Relaxed crystal structures

Cs3SbO3 (P213), relaxed in r2SCAN:
{"group": "P2_13", "cell": {"a": 9.207}, "sites": [["Cs", "4a", 0.0226, 0.0226, 0.0226], ["Cs", "4a", 0.5275, 0.5275, 0.5275], ["Cs", "4a", 0.7661, 0.7661, 0.7661], ["Sb", "4a", 0.252, 0.252, 0.252], ["O", "12b", 0.0438, 0.2552, 0.2866]]}

K2AgSbS3 (P213), relaxed in r2SCAN:
{"group": "P2_13", "cell": {"a": 9.264}, "sites": [["K", "4a", 0.0609, 0.0609, 0.0609], ["Ag", "4a", 0.4949, 0.4949, 0.4949], ["K", "4a", 0.8079, 0.8079, 0.8079], ["Sb", "4a", 0.283, 0.283, 0.283], ["S", "12b", 0.0386, 0.2348, 0.3671]]}

Na3SbSe3 (P213), relaxed in r2SCAN:
{"group": "P2_13", "cell": {"a": 9.011}, "sites": [["Na", "4a", 0.0635, 0.0635, 0.0635], ["Na", "4a", 0.5718, 0.5718, 0.5718], ["Na", "4a", 0.8338, 0.8338, 0.8338], ["Sb", "4a", 0.2851, 0.2851, 0.2851], ["Se", "12b", 0.0119, 0.2491, 0.3621]]}

Na2AgSbS3 (Cm), relaxed in r2SCAN:
{"group": "Cm", "cell": {"a": 7.022, "b": 12.317, "c": 4.588, "beta": 122.22}, "sites": [["Na", "4b", 0.776, 0.2085, 0.446], ["Ag", "2a", 0.5407, 0, 0.9601], ["Sb", "2a", 0.1421, 0, 0.1261], ["S", "2a", 0.7444, 0, 0.6584], ["S", "4b", 0.2639, 0.1576, 0.9352]]}

K2AgSbS3 (Cm), relaxed in HSE06:
{"group": "Cm", "cell": {"a": 7.438, "b": 12.689, "c": 5.291, "beta": 122.38}, "sites": [["K", "4b", 0.776, 0.1718, 0.446], ["Ag", "2a", 0.4147, 0, 0.8074], ["Sb", "2a", 0.1764, 0, 0.1917], ["S", "2a", 0.7932, 0, 0.906], ["S", "4b", 0.2628, 0.1479, 0.9876]]}

Na5AgSb2S6 (Pm), relaxed in HSE06:
{"group": "Pm", "cell": {"a": 7.143, "b": 12.153, "c": 4.787, "beta": 122.72}, "sites": [["Na", "2c", 0.8, 0.2102, 0.46], ["Na", "2c", 0.3161, 0.2823, 0.4834], ["Na", "1b", 0.0552, 0.5, 0.9201], ["Ag", "1a", 0.5512, 0, 0.9451], ["Sb", "1a", 0.157, 0, 0.1253], ["Sb", "1b", 0.6591, 0.5, 0.0942], ["S", "1a", 0.7667, 0, 0.6748], ["S", "1b", 0.2839, 0.5, 0.6227], ["S", "2c", 0.2869, 0.1568, 0.9561], ["S", "2c", 0.7939, 0.3374, 0.9561]]}

Na5AgSb2S6 (Pm), relaxed in r2SCAN:
{"group": "Pm", "cell": {"a": 7.127, "b": 12.311, "c": 4.751, "beta": 123.62}, "sites": [["Na", "2c", 0.8, 0.212, 0.46], ["Na", "2c", 0.2868, 0.2825, 0.3921], ["Na", "1b", 0.5209, 0.5, 0.9662], ["Ag", "1a", 0.5885, 0, 0.9562], ["Sb", "1a", 0.1813, 0, 0.0925], ["Sb", "1b", 0.9109, 0.5, 0.7925], ["S", "1a", 0.7774, 0, 0.6459], ["S", "1b", 0.2962, 0.5, 0.2646], ["S", "2c", 0.2989, 0.1564, 0.9037], ["S", "2c", 0.7851, 0.3376, 0.9456]]}

Na2AgSbS3 (P21/m), relaxed in r2SCAN:
{"group": "P2_1/m", "cell": {"a": 7.032, "b": 12.443, "c": 4.598, "beta": 122.89}, "sites": [["Na", "4f", 0.2522, 0.4601, 0.5265], ["Ag", "2e", 0.0421, 0.25, 0.0364], ["Sb", "2e", 0.6403, 0.25, 0.1799], ["S", "2e", 0.236, 0.25, 0.7228], ["S", "4f", 0.7533, 0.4067, 0.9794]]}
